Relaxed crystal structures

BAsS4 (I-4), relaxed in r2SCAN:
{"group": "I-4", "cell": {"a": 5.469, "c": 8.265}, "sites": [["B", "2a", 0, 0, 0], ["As", "2c", 0, 0.5, 0.25], ["S", "8g", 0.2102, 0.2216, 0.1148]]}

SrS2 (I4/mcm), relaxed in r2SCAN:
{"group": "I4/mcm", "cell": {"a": 6.128, "c": 7.681}, "sites": [["Sr", "4a", 0, 0, 0.25], ["S", "8h", 0.1219, 0.6219, 0]]}

KLaS4 (P4/nbm), relaxed in r2SCAN:
{"group": "P4/nbm", "origin": 2, "cell": {"a": 6.14, "c": 8.062}, "sites": [["La", "2a", 0.25, 0.25, 0], ["K", "2b", 0.25, 0.25, 0.5], ["S", "8m", 0.129, 0.871, 0.216]]}

BaMgS4 (P4/nbm), relaxed in r2SCAN:
{"group": "P4/nbm", "origin": 2, "cell": {"a": 5.938, "c": 7.53}, "sites": [["Mg", "2a", 0.25, 0.25, 0], ["Ba", "2b", 0.25, 0.25, 0.5], ["S", "8m", 0.1247, 0.8753, 0.2099]]}

MgMnS4 (P21/c), relaxed in r2SCAN:
{"group": "P2_1/c", "cell": {"a": 6.095, "b": 6.085, "c": 6.085, "beta": 89.84}, "sites": [["Mn", "2a", 0, 0, 0], ["Mg", "2d", 0.5, 0, 0.5], ["S", "4e", 0.0966, 0.1004, 0.6003], ["S", "4e", 0.3989, 0.598, 0.5985]]}

LiBS4 (C2/c), relaxed in r2SCAN:
{"group": "C2/c", "cell": {"a": 9.498, "b": 9.715, "c": 6.794, "beta": 133.67}, "sites": [["B", "4e", 0, 0.8043, 0.25], ["Li", "4e", 0, 0.461, 0.25], ["S", "8f", 0.1848, 0.9272, 0.5452], ["S", "8f", 0.8966, 0.7012, 0.3681]]}

AlSiS4 (C2/m), relaxed in r2SCAN:
{"group": "C2/m", "cell": {"a": 5.982, "b": 10.279, "c": 8.792, "beta": 98.86}, "sites": [["Al", "4g", 0, 0.3318, 0], ["Si", "4i", 0.0538, 0, 0.2213], ["S", "4i", 0.3894, 0, 0.1644], ["S", "8j", 0.8605, 0.1749, 0.1663], ["S", "4i", 0.1593, 0, 0.4636]]}
